Relaxed structures: Sc3GaO

In Sc3GaO, one O atom in 7 was replaced by N, F or S. All runs used one cell of 35 atoms, in which the atoms and the lattice relaxed.

N substituting for O in Sc3GaO (Pm-3m), 1 in 7, relaxed in r2SCAN:
{"group": "R-3", "cell": {"a": 16.244, "c": 7.519}, "sites": [["Ga", "3a", 0, 0, 0], ["Ga", "18f", 0.0478, 0.2388, 0.6672], ["N", "3b", 0, 0, 0.5], ["O", "18f", 0.0477, 0.2379, 0.167], ["Sc", "9e", 0, 0.5, 0], ["Sc", "18f", 0.0237, 0.1182, 0.3344], ["Sc", "18f", 0.0237, 0.619, 0.3334], ["Sc", "18f", 0.0715, 0.857, 0.9999]]}

N substituting for O in Sc3GaO (Pm-3m), 1 in 7, relaxed in PBEsol:
{"group": "R-3", "cell": {"a": 16.114, "c": 7.459}, "sites": [["Ga", "3a", 0, 0, 0], ["Ga", "18f", 0.0477, 0.2387, 0.6671], ["N", "3b", 0, 0, 0.5], ["O", "18f", 0.0477, 0.238, 0.1668], ["Sc", "9e", 0, 0.5, 0], ["Sc", "18f", 0.0237, 0.1184, 0.3343], ["Sc", "18f", 0.0238, 0.619, 0.3334], ["Sc", "18f", 0.0714, 0.857, 0]]}

N substituting for O in Sc3GaO (Pm-3m), 1 in 7, relaxed in HSE06:
{"group": "R-3", "cell": {"a": 16.24, "c": 7.517}, "sites": [["Ga", "3a", 0, 0, 0], ["Ga", "18f", 0.0478, 0.2389, 0.6673], ["N", "3b", 0, 0, 0.5], ["O", "18f", 0.0476, 0.2378, 0.1673], ["Sc", "9e", 0, 0.5, 0], ["Sc", "18f", 0.0237, 0.619, 0.3333], ["Sc", "18f", 0.0237, 0.1182, 0.3345], ["Sc", "18f", 0.0715, 0.857, 0.9999]]}

F substituting for O in Sc3GaO (Pm-3m), 1 in 7, relaxed in r2SCAN:
{"group": "R-3", "cell": {"a": 16.262, "c": 7.531}, "sites": [["F", "3b", 0, 0, 0.5], ["Ga", "3a", 0, 0, 0], ["Ga", "18f", 0.0474, 0.2371, 0.6657], ["O", "18f", 0.0481, 0.2398, 0.1638], ["Sc", "9e", 0, 0.5, 0], ["Sc", "18f", 0.0242, 0.6194, 0.3346], ["Sc", "18f", 0.0244, 0.122, 0.3292], ["Sc", "18f", 0.0715, 0.8569, 0.0001]]}

F substituting for O in Sc3GaO (Pm-3m), 1 in 7, relaxed in PBEsol:
{"group": "R-3", "cell": {"a": 16.129, "c": 7.469}, "sites": [["F", "3b", 0, 0, 0.5], ["Ga", "3a", 0, 0, 0], ["Ga", "18f", 0.0475, 0.2373, 0.6658], ["O", "18f", 0.0481, 0.2396, 0.1641], ["Sc", "9e", 0, 0.5, 0], ["Sc", "18f", 0.0241, 0.6194, 0.3345], ["Sc", "18f", 0.0244, 0.122, 0.3291], ["Sc", "18f", 0.0715, 0.8568, 0]]}

F substituting for O in Sc3GaO (Pm-3m), 1 in 7, relaxed in HSE06:
{"group": "R-3", "cell": {"a": 16.265, "c": 7.532}, "sites": [["F", "3b", 0, 0, 0.5], ["Ga", "3a", 0, 0, 0], ["Ga", "18f", 0.0474, 0.237, 0.6656], ["O", "18f", 0.0481, 0.2401, 0.1633], ["Sc", "9e", 0, 0.5, 0], ["Sc", "18f", 0.0243, 0.6194, 0.3346], ["Sc", "18f", 0.0245, 0.1224, 0.3289], ["Sc", "18f", 0.0714, 0.857, 0.0002]]}

S substituting for O in Sc3GaO (Pm-3m), 1 in 7, relaxed in r2SCAN:
{"group": "R-3", "cell": {"a": 16.442, "c": 7.611}, "sites": [["Ga", "3a", 0, 0, 0], ["Ga", "18f", 0.0477, 0.2384, 0.6664], ["O", "18f", 0.0491, 0.2425, 0.1594], ["S", "3b", 0, 0, 0.5], ["Sc", "9e", 0, 0.5, 0], ["Sc", "18f", 0.0241, 0.6202, 0.3375], ["Sc", "18f", 0.0255, 0.1266, 0.3227], ["Sc", "18f", 0.0718, 0.8556, 0.0004]]}

S substituting for O in Sc3GaO (Pm-3m), 1 in 7, relaxed in PBEsol:
{"group": "R-3", "cell": {"a": 16.307, "c": 7.549}, "sites": [["Ga", "3a", 0, 0, 0], ["Ga", "18f", 0.0476, 0.2381, 0.6662], ["O", "18f", 0.0492, 0.2425, 0.1592], ["S", "3b", 0, 0, 0.5], ["Sc", "9e", 0, 0.5, 0], ["Sc", "18f", 0.0241, 0.6203, 0.3378], ["Sc", "18f", 0.0255, 0.1268, 0.3222], ["Sc", "18f", 0.0719, 0.8555, 0.0003]]}

S substituting for O in Sc3GaO (Pm-3m), 1 in 7, relaxed in HSE06:
{"group": "R-3", "cell": {"a": 16.434, "c": 7.607}, "sites": [["Ga", "3a", 0, 0, 0], ["Ga", "18f", 0.0477, 0.2385, 0.6665], ["O", "18f", 0.049, 0.2423, 0.1594], ["S", "3b", 0, 0, 0.5], ["Sc", "9e", 0, 0.5, 0], ["Sc", "18f", 0.0242, 0.6201, 0.3372], ["Sc", "18f", 0.0255, 0.1262, 0.3236], ["Sc", "18f", 0.0718, 0.8559, 0.0004]]}
